Relaxed crystal structures

Ba2FeUO6 (Fm-3m), relaxed in PBE:
{"group": "Fm-3m", "cell": {"a": 8.441}, "sites": [["Ba", "8c", 0.25, 0.25, 0.25], ["Fe", "4a", 0, 0, 0], ["U", "4b", 0.5, 0.5, 0.5], ["O", "24e", 0.2488, 0, 0]]}

Ba2CaUO6 (P21/c), relaxed in PBE:
{"group": "P2_1/n", "cell": {"a": 6.193, "b": 6.187, "c": 8.729, "beta": 90.14}, "sites": [["Ba", "4e", 0.9938, 0.5229, 0.2495], ["Ca", "2a", 0, 0, 0], ["U", "2d", 0, 0, 0.5], ["O", "4e", 0.0743, -0.0168, 0.2657], ["O", "4e", 0.2936, 0.2362, -0.0418], ["O", "4e", 0.2377, -0.2922, -0.0375]]}

KUO3 (Pm-3m), relaxed in PBE:
{"group": "Pm-3m", "cell": {"a": 4.331}, "sites": [["K", "1b", 0.5, 0.5, 0.5], ["U", "1a", 0, 0, 0], ["O", "3d", 0.5, 0, 0]]}

Ba2ScUO6 (Fm-3m), relaxed in PBE:
{"group": "Fm-3m", "cell": {"a": 8.558}, "sites": [["Ba", "8c", 0.25, 0.25, 0.25], ["Sc", "4a", 0, 0, 0], ["U", "4b", 0.5, 0.5, 0.5], ["O", "24e", 0.2483, 0, 0]]}

CaUO4 (R-3m), relaxed in PBE:
{"group": "R-3m", "cell": {"a": 3.898, "c": 17.77}, "sites": [["U", "3a", 0, 0, 0], ["Ca", "3b", 0, 0, 0.5], ["O", "6c", 0, 0, 0.1115], ["O", "6c", 0, 0, 0.3627]]}

Cs2UO4 (I4/mmm), relaxed in PBE:
{"group": "I4/mmm", "cell": {"a": 4.43, "c": 15.356}, "sites": [["U", "2a", 0, 0, 0], ["Cs", "4e", 0, 0, 0.3468], ["O", "4c", 0, 0.5, 0], ["O", "4e", 0, 0, 0.1263]]}

Na4UO5 (I4/m), relaxed in PBE:
{"group": "I4/m", "cell": {"a": 7.687, "c": 4.648}, "sites": [["U", "2a", 0, 0, 0], ["Na", "8h", 0.1974, 0.3972, 0], ["O", "2b", 0, 0, 0.5], ["O", "8h", 0.2539, 0.0753, 0]]}

Ba3UO6 (R-3), relaxed in PBE:
{"group": "R-3", "cell": {"a": 10.637, "c": 12.552}, "sites": [["Ba", "18f", 0.0356, 0.2663, 0.2127], ["U", "3a", 0, 0, 0], ["U", "3b", 0, 0, 0.5], ["O", "18f", 0.0307, 0.1825, 0.4114], ["O", "18f", 0.168, 0.144, 0.1023]]}

Ba2UO5 (C2/c), no spin, relaxed in PBE:
{"group": "C2/c", "cell": {"a": 9.185, "b": 9.223, "c": 8.281, "beta": 101.1}, "sites": [["U", "4a", 0, 0, 0], ["Ba", "8f", 0.2185, 0.6974, 0.2336], ["O", "4e", 0, 0.0822, 0.25], ["O", "8f", 0.2193, -0.0588, 0.069], ["O", "8f", 0.0579, 0.205, -0.0533]]}

Ba2LuUO6 (P21/c), relaxed in PBE:
{"group": "P2_1/n", "cell": {"a": 6.169, "b": 6.142, "c": 8.66, "beta": 90}, "sites": [["Ba", "4e", 0.9948, 0.5087, 0.2498], ["Lu", "2a", 0, 0, 0], ["U", "2d", 0, 0, 0.5], ["O", "4e", 0.0654, -0.0057, 0.2543], ["O", "4e", 0.2662, 0.2413, -0.0354], ["O", "4e", 0.2418, -0.2662, -0.0348]]}

Rb2UO4 (I4/mmm), relaxed in PBE:
{"group": "I4/mmm", "cell": {"a": 4.392, "c": 14.181}, "sites": [["U", "2a", 0, 0, 0], ["Rb", "4e", 0, 0, 0.3469], ["O", "4c", 0, 0.5, 0], ["O", "4e", 0, 0, 0.1372]]}

LaUO4 (I41/a), relaxed in PBE:
{"group": "I4_1/a", "origin": 2, "cell": {"a": 5.553, "c": 10.875}, "sites": [["U", "4a", 0, 0.25, 0.125], ["La", "4b", 0, 0.25, 0.625], ["O", "16f", 0.2253, 0.0078, 0.0052]]}

UTi2O6 (C2/m), relaxed in PBE:
{"group": "C2/m", "cell": {"a": 9.977, "b": 3.764, "c": 6.916, "beta": 119.04}, "sites": [["U", "2a", 0, 0, 0], ["Ti", "4i", 0.8238, 0, 0.3904], ["O", "4i", 0.9752, 0, 0.3019], ["O", "4i", 0.6477, 0, 0.1026], ["O", "4i", 0.2804, 0, 0.4044]]}
